Relaxed point defects in LiMgBO3 (C2/c)

Each is one defect in a periodic cell, named by the atoms that it adds and removes. Nearby atoms may have rearranged, and its site needn't be the most stable one. Unless it was free, the lattice is the bulk crystal's, which may come from another functional.

O in place of one Mg atom (B16Li16Mg15O49, charge -2), loosely relaxed in r2SCAN:
96
Lattice="10.2183 0 0.9039 5.1091 -8.9475 0.452 -4.0349 0 -10.2786" pbc="T T T"
O 0.552 -2.868 -9.009
O 3.133 -7.519 -8.864
Mg -0.874 -1.482 -8.777
O 2.574 -4.862 -8.581
Li -0.604 -4.502 -8.585
O 5.64 -3.016 -8.611
B 1.761 -2.541 -8.498
O 8.101 -7.499 -8.426
O 2.834 -3.415 -8.379
B 4.343 -7.494 -8.264
Mg 4.264 -1.56 -8.322
Li 1.722 -8.63 -8.232
Li 4.401 -4.582 -8.155
Mg 6.978 -5.911 -8.08
O 4.979 -8.688 -7.983
B 6.905 -2.94 -8.046
O 2.214 -1.347 -8.046
O 5.03 -6.334 -7.856
O 7.65 -4.077 -7.856
B 9.364 -7.48 -7.799
Li 6.777 -8.6 -7.657
O 10.036 -8.676 -7.624
O 7.39 -1.7 -7.645
O 9.815 -6.304 -7.317
Li 2.421 -4.583 -6.604
O -0.775 -1.803 -6.627
B -0.158 -2.996 -6.261
O 4.325 -1.821 -6.213
O 4.29 -4.219 -6.051
Li 4.916 -8.935 -6
O 1.806 -6.242 -6.006
B 2.377 -7.459 -5.891
O 6.987 -6.231 -5.938
Mg 2.387 -1.438 -5.94
Mg 4.973 -6.045 -5.758
O 1.143 -2.965 -5.763
B 4.922 -3.026 -5.838
Li 7.546 -4.431 -5.653
Li 10.054 -8.903 -5.621
O 6.738 -8.568 -5.583
B 7.503 -7.433 -5.472
O 9.417 -4.179 -5.518
Mg 7.477 -1.499 -5.535
O 3.704 -7.562 -5.441
O 11.902 -8.626 -5.264
Mg 10.099 -6.014 -5.344
O 6.193 -2.988 -5.271
O 8.798 -7.52 -4.982
O 2.504 -1.55 -3.89
O 5.042 -5.984 -3.667
Mg 1.201 -3.042 -3.694
O -0.665 -0.375 -3.596
Mg 3.763 -7.483 -3.391
O 7.601 -1.538 -3.446
Li 1.226 -0.076 -3.376
O 1.894 -4.831 -3.346
B 3.78 -1.555 -3.342
B 6.36 -6.005 -3.17
O 10.123 -5.947 -3.165
O 7.091 -4.851 -3.193
Li 3.759 -4.583 -3.194
Mg 6.341 -3.063 -3.18
O 4.439 -0.372 -3.148
O 4.356 -2.763 -2.953
Mg 8.886 -7.466 -2.941
B 8.882 -1.549 -2.901
Li 6.322 -0.109 -2.942
O 6.927 -7.221 -2.804
B 11.428 -5.999 -2.701
Li 8.834 -4.598 -2.623
O 9.451 -2.761 -2.523
O 11.981 -7.224 -2.308
O 1.263 -2.708 -1.532
O 3.779 -7.203 -1.307
O 1.203 -0.316 -1.338
B 1.842 -1.508 -1.138
Li 4.395 -0.104 -1.109
B 4.394 -5.985 -0.959
O 3.638 -4.818 -0.962
O 6.395 -2.77 -1.046
O 6.286 -0.375 -0.929
O 8.979 -7.208 -0.836
Mg 4.42 -3.032 -0.827
O 5.718 -5.936 -0.745
B 6.958 -1.544 -0.699
O 8.8 -4.826 -0.589
O 3.12 -1.533 -0.575
Li 9.519 -0.062 -0.617
Mg 6.965 -7.4 -0.539
B 9.512 -5.989 -0.428
Li 12.052 -4.551 -0.446
Mg 9.522 -3.009 -0.383
Mg 12.046 -7.479 -0.17
Li 6.872 -4.58 -0.206
O 8.227 -1.521 -0.128
O 10.794 -5.942 0.105

O in place of one Mg atom (B16Li16Mg15O49, charge -4), loosely relaxed in r2SCAN:
96
Lattice="10.2183 0 0.9039 5.1091 -8.9475 0.452 -4.0349 0 -10.2786" pbc="T T T"
O 0.661 -2.974 -9.13
O 3.264 -7.408 -8.957
Li 0.469 -4.97 -8.991
O 3.007 -3.575 -8.926
B 1.96 -2.781 -8.66
O 5.757 -2.691 -8.742
Mg -0.751 -1.605 -8.741
O 7.872 -7.743 -8.528
Li 3.178 -5.428 -8.454
Mg 4.223 -1.596 -8.376
Li 1.539 -7.469 -8.22
B 4.409 -7.51 -8.238
Mg 7.032 -5.921 -8.104
B 6.897 -2.854 -8.014
O 2.228 -1.597 -7.968
O 4.951 -8.731 -7.92
B 9.095 -7.521 -7.898
O 5.017 -6.342 -7.77
O 7.385 -4.081 -7.71
Li 6.746 -8.833 -7.619
O 9.944 -8.568 -7.618
O 1.542 -5.627 -7.638
O 7.556 -1.726 -7.552
O 9.295 -6.227 -7.533
O -0.69 -1.812 -6.555
Li 2.25 -4.64 -6.209
O 4.344 -1.814 -6.214
B -0.168 -3.023 -6.118
Mg 2.38 -1.53 -5.959
Li 4.941 -8.9 -5.922
O 6.967 -6.231 -5.848
Mg 4.996 -5.983 -5.777
Li 7.558 -4.389 -5.842
B 4.904 -2.996 -5.752
Li 10.054 -8.881 -5.669
Mg 10.159 -5.904 -5.667
O 4.18 -4.166 -5.709
O 1.147 -3.05 -5.663
O 6.866 -8.591 -5.591
B 2.306 -7.447 -5.623
Mg 7.517 -1.439 -5.596
B 7.569 -7.404 -5.451
O 3.675 -7.468 -5.393
O 1.592 -6.302 -5.269
O 6.203 -2.946 -5.254
O 11.878 -8.538 -5.212
O 9.299 -4.158 -5.175
O 8.882 -7.404 -4.981
O 2.505 -1.541 -3.907
Li 3.857 -4.451 -3.705
O 5.095 -5.988 -3.647
Mg 1.247 -3.09 -3.615
O -0.607 -0.303 -3.645
O 7.655 -1.47 -3.489
O 2.08 -4.842 -3.385
B 3.787 -1.515 -3.384
Li 1.284 -0.056 -3.393
Mg 3.781 -7.415 -3.303
B 6.4 -5.966 -3.157
Mg 6.381 -2.997 -3.224
O 4.436 -0.327 -3.206
O 7.078 -4.795 -3.099
Li 8.928 -4.463 -3.113
O 4.381 -2.717 -3.005
Mg 8.985 -7.363 -2.925
B 11.535 -6.019 -2.876
B 8.933 -1.48 -2.925
Li 6.329 -0.088 -2.945
O 6.987 -7.168 -2.757
O 10.127 -5.816 -2.806
O 9.49 -2.687 -2.534
O 12.033 -7.271 -2.224
O 1.311 -2.718 -1.569
O 1.268 -0.312 -1.392
O 3.814 -7.206 -1.242
O 6.413 -2.731 -1.212
B 1.876 -1.518 -1.155
Li 4.383 -0.109 -1.143
O 6.227 -0.388 -0.976
B 4.417 -5.992 -0.89
O 3.704 -4.822 -0.89
Mg 4.44 -3.02 -0.896
O 9.068 -7.236 -0.821
B 6.956 -1.522 -0.791
Mg 7.065 -7.395 -0.616
O 8.79 -4.853 -0.551
Li 12.151 -4.601 -0.558
O 3.151 -1.54 -0.581
Li 9.569 -0.075 -0.578
O 5.727 -5.954 -0.501
B 9.579 -5.962 -0.491
Li 6.982 -4.407 -0.457
Mg 9.51 -3.04 -0.363
Mg 11.986 -7.487 -0.235
O 8.221 -1.465 -0.238
O 10.853 -5.882 0.089

O in place of one Mg atom (B16Li16Mg15O49, charge -1, atomic moments summing to 0.9 μB), loosely relaxed in r2SCAN:
96
Lattice="10.2183 0 0.9039 5.1091 -8.9475 0.452 -4.0349 0 -10.2786" pbc="T T T"
O 0.484 -2.818 -9.05
O 3.178 -7.663 -8.829
Mg -0.895 -1.391 -8.809
O 1.723 -5.091 -8.645
Li -0.603 -4.48 -8.608
O 5.585 -3.045 -8.585
O 8.088 -7.583 -8.454
O 2.5 -3.97 -8.456
B 1.719 -2.753 -8.538
B 4.397 -7.516 -8.257
Mg 4.388 -1.488 -8.308
Li 1.718 -8.638 -8.195
Mg 6.948 -5.991 -8.086
Li 4.322 -4.524 -8.055
B 6.875 -2.976 -8.051
O 2.407 -1.701 -8.067
O 5.134 -8.661 -8.005
O 4.951 -6.282 -7.876
O 7.605 -4.123 -7.886
B 9.323 -7.475 -7.793
Li 6.918 -8.853 -7.728
O 7.374 -1.737 -7.661
O 10.058 -8.62 -7.572
O 9.675 -6.271 -7.308
O -0.752 -1.767 -6.646
B -0.16 -2.96 -6.248
O 4.407 -1.781 -6.166
O 1.811 -6.236 -6.063
Li 4.986 -8.906 -6.016
O 4.247 -4.171 -6.005
B 2.402 -7.45 -5.921
O 6.958 -6.257 -5.942
Mg 2.449 -1.49 -5.917
Mg 4.976 -6.006 -5.764
Li 7.579 -4.433 -5.841
B 4.953 -3.009 -5.807
O 6.853 -8.635 -5.698
Li 2.368 -4.517 -5.667
O 1.128 -2.942 -5.702
Li 10.067 -8.862 -5.549
O 3.727 -7.529 -5.464
B 7.528 -7.452 -5.511
O 9.414 -4.146 -5.506
Mg 7.495 -1.506 -5.542
Mg 10.087 -5.997 -5.364
O 11.937 -8.624 -5.272
O 6.239 -3.045 -5.278
O 8.797 -7.48 -4.957
O 2.515 -1.511 -3.866
O 5.056 -5.94 -3.674
Mg 1.194 -2.968 -3.614
O -0.659 -0.344 -3.605
O 1.958 -4.784 -3.521
O 7.609 -1.508 -3.466
Mg 3.79 -7.454 -3.409
Li 1.23 -0.053 -3.354
B 3.8 -1.511 -3.336
O 10.145 -5.926 -3.166
Mg 6.34 -3.009 -3.214
O 4.464 -0.332 -3.159
B 6.346 -5.985 -3.136
Li 3.787 -4.56 -3.083
O 7.044 -4.81 -2.977
O 4.375 -2.723 -2.956
Li 6.344 -0.065 -2.964
Mg 8.883 -7.437 -2.931
B 8.883 -1.515 -2.908
O 6.913 -7.199 -2.797
B 11.457 -5.968 -2.735
Li 8.894 -4.548 -2.738
O 9.442 -2.726 -2.509
O 12.021 -7.17 -2.308
O 1.262 -2.71 -1.512
O 3.805 -7.174 -1.304
O 1.169 -0.316 -1.338
B 1.833 -1.49 -1.138
Li 4.419 -0.069 -1.114
O 3.692 -4.788 -1.021
Li 6.989 -4.58 -0.965
O 6.414 -2.737 -1.041
B 4.415 -5.971 -0.937
O 6.307 -0.351 -0.939
O 8.967 -7.191 -0.829
Mg 4.426 -2.971 -0.849
B 6.979 -1.513 -0.688
Li 9.515 -0.046 -0.653
O 5.735 -5.935 -0.621
O 8.829 -4.809 -0.618
O 3.116 -1.486 -0.599
Mg 6.967 -7.433 -0.484
B 9.524 -5.977 -0.44
Mg 9.509 -2.998 -0.375
Li 12.061 -4.522 -0.316
Mg 12.064 -7.462 -0.189
O 8.245 -1.491 -0.107
O 10.809 -5.939 0.091

O in place of one Mg atom (B16Li16Mg15O49, charge -3, atomic moments summing to 0.8 μB), loosely relaxed in r2SCAN:
96
Lattice="10.2183 0 0.9039 5.1091 -8.9475 0.452 -4.0349 0 -10.2786" pbc="T T T"
O 0.623 -3.031 -9.168
Li 0.817 -5.121 -8.993
O 2.956 -3.583 -8.947
O 3.104 -7.382 -8.808
Mg -0.758 -1.639 -8.768
B 1.897 -2.78 -8.683
O 5.72 -2.841 -8.705
O 8.037 -7.519 -8.448
Mg 4.169 -1.737 -8.362
Li 1.728 -8.723 -8.315
Li 3.372 -5.282 -8.25
B 4.34 -7.503 -8.245
O 4.954 -8.717 -8.057
Mg 6.929 -5.857 -8.124
B 6.913 -2.874 -8.052
O 2.159 -1.595 -8
B 9.312 -7.56 -7.859
Li 6.805 -8.771 -7.766
O 4.977 -6.336 -7.787
O 7.544 -4.044 -7.762
O 9.946 -8.772 -7.668
O 7.487 -1.66 -7.647
O 9.842 -6.388 -7.437
O 1.734 -5.026 -7.355
O -0.741 -1.804 -6.67
O 4.296 -1.847 -6.197
Li 4.953 -8.914 -6.055
B -0.198 -2.963 -6.125
Mg 2.355 -1.447 -5.962
O 6.991 -6.173 -5.944
Li 7.571 -4.357 -5.859
Li 10.02 -8.89 -5.657
O 6.817 -8.535 -5.688
B 2.337 -7.536 -5.739
Mg 5.002 -6.008 -5.749
Li 2.303 -4.479 -5.686
O 4.213 -4.2 -5.686
B 4.894 -3.017 -5.736
Mg 10.138 -5.869 -5.554
O 1.075 -2.886 -5.597
Mg 7.516 -1.492 -5.594
B 7.545 -7.373 -5.53
O 1.608 -6.386 -5.466
O 3.689 -7.544 -5.443
O 11.912 -8.628 -5.332
O 6.212 -2.949 -5.282
O 9.294 -4.114 -5.149
O 8.827 -7.411 -5.002
O 2.491 -1.437 -3.876
O 5.09 -6.036 -3.671
O 1.979 -4.775 -3.58
Mg 1.201 -2.959 -3.602
O -0.605 -0.342 -3.596
O 7.646 -1.449 -3.494
Li 3.839 -4.512 -3.447
B 3.785 -1.472 -3.379
Mg 3.797 -7.474 -3.347
Li 1.25 -0.026 -3.288
Mg 6.357 -2.971 -3.233
O 4.472 -0.305 -3.186
B 6.375 -5.973 -3.134
O 7.028 -4.788 -3.072
Li 8.905 -4.477 -3.118
O 10.103 -5.892 -2.963
O 4.353 -2.692 -3.038
Mg 8.92 -7.395 -2.927
B 11.5 -6.019 -2.942
B 8.906 -1.497 -2.894
Li 6.333 -0.048 -2.906
O 6.951 -7.16 -2.686
O 9.425 -2.715 -2.494
O 12.067 -7.191 -2.262
O 1.278 -2.687 -1.569
O 3.852 -7.219 -1.264
O 1.217 -0.29 -1.263
O 3.678 -4.824 -1.201
O 6.359 -2.661 -1.218
B 1.856 -1.498 -1.121
Li 4.392 -0.084 -1.083
B 4.4 -5.968 -0.968
Mg 4.405 -3.028 -0.929
O 6.272 -0.303 -0.923
O 8.996 -7.226 -0.765
B 6.945 -1.484 -0.769
Li 12.081 -4.586 -0.655
O 8.766 -4.849 -0.567
O 3.142 -1.538 -0.592
Mg 6.985 -7.34 -0.521
B 9.524 -5.968 -0.457
Li 6.962 -4.368 -0.505
Li 9.521 -0.085 -0.51
O 5.663 -5.856 -0.445
Mg 9.486 -3.041 -0.371
Mg 12.045 -7.414 -0.21
O 8.204 -1.496 -0.205
O 10.818 -5.876 0.076

O in place of one Mg atom (B16Li16Mg15O49, charge +1, atomic moments summing to 0.9 μB), loosely relaxed in r2SCAN:
96
Lattice="10.2183 0 0.9039 5.1091 -8.9475 0.452 -4.0349 0 -10.2786" pbc="T T T"
O 1.634 -5.306 -9.086
O 0.446 -2.948 -9.08
O 2.504 -4.18 -8.903
O 3.165 -7.618 -8.805
Mg -0.875 -1.492 -8.768
B 1.729 -2.943 -8.698
O 5.599 -3.065 -8.588
Li -0.731 -4.443 -8.466
O 8.107 -7.556 -8.443
Mg 4.401 -1.531 -8.304
Li 1.822 -0.02 -8.327
Li 1.711 -8.725 -8.187
B 4.403 -7.497 -8.242
Mg 6.924 -5.97 -8.099
Li 4.295 -4.498 -8.059
O 2.439 -1.943 -8.144
O 5.083 -8.674 -8.048
B 6.875 -2.986 -8.034
O 4.935 -6.278 -7.877
B 9.329 -7.5 -7.777
O 7.599 -4.132 -7.836
O 7.378 -1.743 -7.652
O 10.056 -8.637 -7.564
O 9.706 -6.292 -7.29
O -0.742 -1.784 -6.664
B -0.166 -2.979 -6.236
O 4.397 -1.776 -6.183
O 1.819 -6.235 -6.146
Li 4.989 -8.925 -6.002
B 2.401 -7.452 -5.952
O 6.93 -6.282 -5.973
O 4.212 -4.162 -6.026
Mg 2.433 -1.543 -5.958
O 6.892 -8.674 -5.844
Mg 4.96 -5.982 -5.762
Li 7.535 -4.434 -5.801
B 4.931 -3.004 -5.814
Li 2.343 -4.518 -5.658
O 1.115 -2.974 -5.69
B 7.512 -7.478 -5.567
Li 10.044 -8.886 -5.48
O 3.725 -7.519 -5.485
O 9.386 -4.161 -5.485
Mg 7.49 -1.518 -5.528
O 11.934 -8.626 -5.273
Mg 10.075 -6.003 -5.288
O 6.207 -3.05 -5.265
O 8.735 -7.472 -4.923
O 2.5 -1.447 -3.894
O 5.063 -5.935 -3.677
Mg 1.208 -2.93 -3.619
O -0.661 -0.315 -3.561
O 1.953 -4.766 -3.487
O 7.623 -1.475 -3.462
Mg 3.812 -7.454 -3.447
B 3.78 -1.474 -3.354
Li 1.214 -0.045 -3.289
O 10.178 -5.964 -3.157
Li 3.802 -4.521 -3.166
Mg 6.325 -2.951 -3.213
B 6.327 -5.946 -3.094
O 4.466 -0.309 -3.148
O 4.34 -2.696 -2.972
Li 6.354 -0.032 -2.97
Mg 8.864 -7.426 -2.901
O 7.01 -4.773 -2.913
B 8.889 -1.494 -2.889
Li 8.921 -4.525 -2.757
B 11.479 -5.963 -2.693
O 6.858 -7.137 -2.606
O 9.457 -2.7 -2.5
O 12.082 -7.144 -2.25
O 1.3 -2.685 -1.51
O 1.158 -0.3 -1.267
O 3.937 -7.124 -1.192
O 6.387 -2.677 -1.065
B 1.844 -1.47 -1.097
Li 4.448 -0.048 -1.098
O 3.728 -4.734 -1.014
Li 7.098 -4.435 -0.971
Mg 4.398 -2.885 -0.895
O 6.317 -0.308 -0.866
O 8.989 -7.181 -0.79
B 4.347 -5.898 -0.813
O 8.886 -4.794 -0.66
B 6.988 -1.482 -0.672
O 3.124 -1.428 -0.558
Li 9.521 -0.062 -0.617
Mg 7.029 -7.463 -0.506
B 9.562 -5.961 -0.441
Li 12.066 -4.503 -0.406
Mg 9.545 -2.977 -0.372
Mg 12.095 -7.437 -0.184
O 5.747 -5.811 -0.236
O 8.256 -1.488 -0.105
O 10.843 -5.923 0.102

O in place of one B atom (B15Li16Mg16O49, charge +1), loosely relaxed in r2SCAN:
96
Lattice="10.2183 0 0.9039 5.1091 -8.9475 0.452 -4.0349 0 -10.2786" pbc="T T T"
O 0.547 -3.025 -9.11
O 3.031 -7.447 -8.804
O 1.968 -2.982 -8.802
Mg -0.819 -1.445 -8.776
O 5.59 -3.015 -8.56
Mg 1.708 -6.015 -8.523
O 8.151 -7.441 -8.385
Li -0.826 -4.441 -8.405
Li 1.76 -8.865 -8.283
B 4.316 -7.418 -8.277
Mg 4.379 -1.476 -8.315
O 5.007 -8.591 -8.109
Mg 6.861 -5.943 -8.116
O 2.279 -1.77 -8.056
Li 4.345 -4.393 -7.964
O 2.334 -4.122 -8.038
B 6.882 -2.968 -8.034
Li 6.855 -8.79 -7.878
O 4.876 -6.209 -7.881
B 9.419 -7.43 -7.823
O 7.578 -4.131 -7.845
O 7.432 -1.743 -7.672
O 10.109 -8.6 -7.639
O 9.974 -6.227 -7.401
O -0.71 -1.763 -6.715
O 1.851 -6.218 -6.416
B -0.157 -2.957 -6.246
O 4.342 -1.759 -6.216
Li 4.984 -8.873 -6.049
B 2.408 -7.444 -6.033
O 6.936 -6.257 -5.982
O 4.252 -4.144 -5.959
O 6.888 -8.654 -5.873
Li 2.341 -4.42 -5.906
Mg 2.386 -1.503 -5.86
B 4.93 -2.96 -5.806
Mg 4.965 -5.973 -5.745
Li 7.501 -4.415 -5.746
Li 10.055 -8.872 -5.551
B 7.523 -7.459 -5.608
O 1.077 -2.944 -5.622
O 3.687 -7.477 -5.489
O 9.396 -4.142 -5.532
Mg 7.525 -1.477 -5.534
O 11.93 -8.605 -5.33
Mg 10.073 -5.976 -5.271
O 6.219 -2.962 -5.294
O 8.778 -7.465 -5.015
O 2.493 -1.461 -3.848
O 5.06 -5.978 -3.692
Mg 1.193 -2.957 -3.583
O -0.637 -0.344 -3.572
O 1.918 -4.792 -3.457
O 7.643 -1.478 -3.487
Mg 3.789 -7.474 -3.405
B 3.792 -1.497 -3.353
Li 1.219 -0.074 -3.272
B 6.34 -5.99 -3.152
O 10.173 -5.981 -3.217
Li 3.788 -4.564 -3.179
Mg 6.351 -2.972 -3.243
O 4.48 -0.333 -3.155
O 7.029 -4.812 -2.999
O 4.356 -2.724 -3.018
Mg 8.871 -7.465 -2.944
B 8.897 -1.513 -2.888
Li 6.351 -0.066 -2.921
O 6.893 -7.187 -2.712
B 11.458 -5.98 -2.686
Li 8.9 -4.553 -2.705
O 9.432 -2.725 -2.469
O 12.039 -7.175 -2.278
O 1.274 -2.722 -1.483
O 3.883 -7.185 -1.252
O 1.202 -0.337 -1.252
O 3.742 -4.798 -1.109
O 6.407 -2.706 -1.149
B 1.857 -1.526 -1.079
Li 4.421 -0.068 -1.092
Li 6.98 -4.554 -0.998
Mg 4.438 -2.98 -0.973
B 4.426 -5.963 -0.878
O 8.955 -7.2 -0.815
O 6.298 -0.33 -0.842
B 6.963 -1.517 -0.684
Mg 6.974 -7.438 -0.592
O 8.813 -4.82 -0.62
Li 9.526 -0.084 -0.613
O 3.148 -1.544 -0.536
B 9.513 -5.985 -0.435
Li 12.089 -4.549 -0.427
Mg 9.509 -3.007 -0.359
O 5.699 -5.91 -0.298
Mg 12.105 -7.443 -0.17
O 8.211 -1.526 -0.066
O 10.8 -5.95 0.097

O in place of one B atom (B15Li16Mg16O49, charge -1), loosely relaxed in r2SCAN:
96
Lattice="10.2183 0 0.9039 5.1091 -8.9475 0.452 -4.0349 0 -10.2786" pbc="T T T"
Li -3.268 -0.083 -9.297
O 0.327 -3.269 -9.171
O 3.054 -7.468 -8.814
Mg -0.685 -1.538 -8.755
O 5.592 -2.882 -8.563
O 8.221 -7.394 -8.458
Mg 1.652 -6.136 -8.507
O 2.539 -4.39 -8.505
O 1.71 -3.108 -8.535
Li 6.917 -8.868 -8.444
B 4.333 -7.44 -8.282
Mg 4.254 -1.384 -8.29
O 5.023 -8.608 -8.107
Mg 6.902 -5.973 -8.083
B 6.892 -2.943 -8.058
Li 4.401 -4.366 -8.04
O 7.54 -4.136 -7.985
O 4.91 -6.231 -7.894
B 9.443 -7.406 -7.824
O 2.451 -1.131 -7.838
O 10.224 -8.53 -7.676
O 7.512 -1.758 -7.646
Li 9.297 -4.433 -7.424
O 9.928 -6.205 -7.316
O -0.683 -1.759 -6.672
O 1.808 -6.257 -6.396
Li 2.393 -4.31 -6.401
B -0.113 -2.949 -6.226
Li 5.031 -8.87 -6.127
O 4.432 -1.729 -6.067
B 2.369 -7.452 -5.954
O 6.954 -6.234 -5.987
O 4.292 -4.128 -6.029
Mg 2.399 -1.355 -5.965
Mg 4.963 -5.968 -5.78
B 4.978 -2.954 -5.771
Li 10.081 -8.85 -5.639
O 1.143 -2.941 -5.648
Mg 7.54 -1.503 -5.565
O 3.683 -7.467 -5.503
O 9.4 -4.126 -5.47
B 7.433 -7.421 -5.431
Li 7.496 -4.501 -5.288
O 6.609 -8.483 -5.227
Mg 10.054 -5.969 -5.241
O 6.267 -3.007 -5.243
O 11.854 -8.615 -5.026
O 8.76 -7.471 -4.991
O 2.518 -1.454 -3.835
O 5.073 -5.974 -3.694
Mg 1.232 -2.954 -3.615
O -0.62 -0.364 -3.575
O 7.653 -1.504 -3.458
Li 6.347 -8.9 -3.357
Mg 3.804 -7.49 -3.431
O 1.877 -4.801 -3.371
B 3.811 -1.508 -3.351
B 6.366 -5.972 -3.179
O 10.151 -5.989 -3.181
O 7.112 -4.824 -3.217
Li 3.762 -4.566 -3.185
Mg 6.365 -2.981 -3.154
O 4.516 -0.344 -3.145
Li 11.484 -8.931 -3.027
O 4.369 -2.736 -2.998
Mg 8.876 -7.484 -2.925
B 8.909 -1.533 -2.874
O 6.902 -7.155 -2.672
B 11.442 -5.982 -2.662
Li 8.869 -4.568 -2.586
O 9.457 -2.745 -2.465
O 12.032 -7.201 -2.314
O 1.287 -2.704 -1.489
O 3.854 -7.239 -1.341
O 3.737 -4.854 -1.202
Li 4.428 -0.101 -1.158
O 6.383 -2.724 -1.074
B 1.852 -1.515 -1.044
O 1.124 -0.349 -1.026
B 4.396 -6.023 -0.941
Mg 4.412 -3.033 -0.912
O 8.94 -7.206 -0.817
Li 9.54 -0.109 -0.687
Mg 6.963 -7.445 -0.621
O 8.799 -4.816 -0.561
O 3.165 -1.509 -0.579
B 6.913 -1.525 -0.587
O 6.191 -0.355 -0.601
B 9.499 -5.995 -0.417
Li 12.074 -4.548 -0.373
O 5.629 -6.014 -0.309
Mg 9.522 -2.973 -0.348
Mg 12.095 -7.479 -0.224
Li 6.891 -4.434 -0.221
O 8.219 -1.501 -0.116
O 10.792 -5.986 0.079

O in place of one B atom (B15Li16Mg16O49, charge -3), loosely relaxed in r2SCAN:
96
Lattice="10.2183 0 0.9039 5.1091 -8.9475 0.452 -4.0349 0 -10.2786" pbc="T T T"
O 3.004 -3.663 -9.153
O 0.166 -3.434 -9.239
Li -3.287 -0.023 -9.211
Mg 1.288 -5.008 -8.972
O 3.111 -7.458 -8.825
O 5.572 -2.953 -8.621
Mg 0.232 -1.68 -8.475
Li 6.998 -8.751 -8.408
O 8.251 -7.31 -8.436
Li 4.439 -4.593 -8.432
Mg 3.905 -1.815 -8.356
B 4.348 -7.492 -8.272
O 5.067 -8.651 -8.076
Mg 6.904 -5.963 -8.043
B 6.791 -2.917 -7.953
O 2.717 -4.417 -7.876
O 2.086 -1.287 -7.905
B 9.494 -7.423 -7.807
O 4.986 -6.301 -7.838
O 10.073 -8.646 -7.659
O 7.346 -4.142 -7.626
O 7.37 -1.742 -7.589
Li 9.152 -4.316 -7.379
O 10.045 -6.219 -7.333
O -0.655 -1.808 -6.594
O 4.254 -1.879 -6.177
Li 4.967 -0.038 -6.205
Li 5 -8.865 -6.109
Li 2.442 -4.395 -6.065
B -0.136 -3.014 -6.127
O 1.823 -6.216 -6.015
Mg 2.303 -1.401 -5.985
B 2.356 -7.452 -5.871
O 6.966 -6.249 -5.915
Mg 4.951 -6.032 -5.772
B 4.898 -2.991 -5.658
Li 7.416 -4.392 -5.613
O 4.281 -4.208 -5.561
O 1.125 -2.999 -5.57
Mg 7.575 -1.459 -5.635
O 3.702 -7.57 -5.476
B 7.447 -7.442 -5.399
O 9.357 -4.173 -5.374
Mg 10.1 -6.027 -5.281
O 6.614 -8.508 -5.23
O 6.215 -2.867 -5.209
O 11.821 -8.609 -5.043
O 8.781 -7.525 -5.004
O 2.493 -1.399 -3.832
O 5.103 -6.067 -3.66
Mg 1.233 -2.914 -3.559
O -0.586 -0.366 -3.552
Li 3.803 -4.535 -3.454
O 7.671 -1.449 -3.466
Mg 3.809 -7.522 -3.421
O 1.846 -4.779 -3.401
Li 6.358 -8.86 -3.317
B 3.786 -1.494 -3.341
O 10.134 -6.01 -3.175
Mg 6.311 -2.896 -3.187
O 4.549 -0.355 -3.176
Li 11.486 -8.907 -3.07
B 6.368 -5.967 -3.11
O 7.006 -4.756 -3.024
O 4.307 -2.737 -3.04
Mg 8.901 -7.505 -2.926
B 8.919 -1.513 -2.876
O 6.973 -7.139 -2.651
B 11.443 -5.976 -2.713
Li 8.891 -4.554 -2.721
O 9.449 -2.735 -2.486
O 12.05 -7.181 -2.303
O 1.287 -2.678 -1.485
O 3.892 -7.262 -1.338
O 3.687 -4.888 -1.339
O 6.275 -2.58 -1.191
Li 4.451 -0.081 -1.16
B 4.403 -6.003 -1.059
B 1.869 -1.459 -1.06
O 1.095 -0.317 -1.016
Mg 4.291 -3.046 -0.876
O 8.995 -7.2 -0.82
O 3.201 -1.412 -0.783
O 8.901 -4.809 -0.698
Li 7.007 -4.365 -0.731
B 6.874 -1.454 -0.654
O 6.208 -0.251 -0.575
Li 9.52 -0.114 -0.592
Mg 6.977 -7.419 -0.517
B 9.56 -5.984 -0.471
O 5.662 -5.881 -0.472
Li 12.07 -4.537 -0.516
Mg 9.524 -2.954 -0.343
Mg 12.131 -7.408 -0.205
O 8.179 -1.501 -0.195
O 10.826 -5.941 0.107
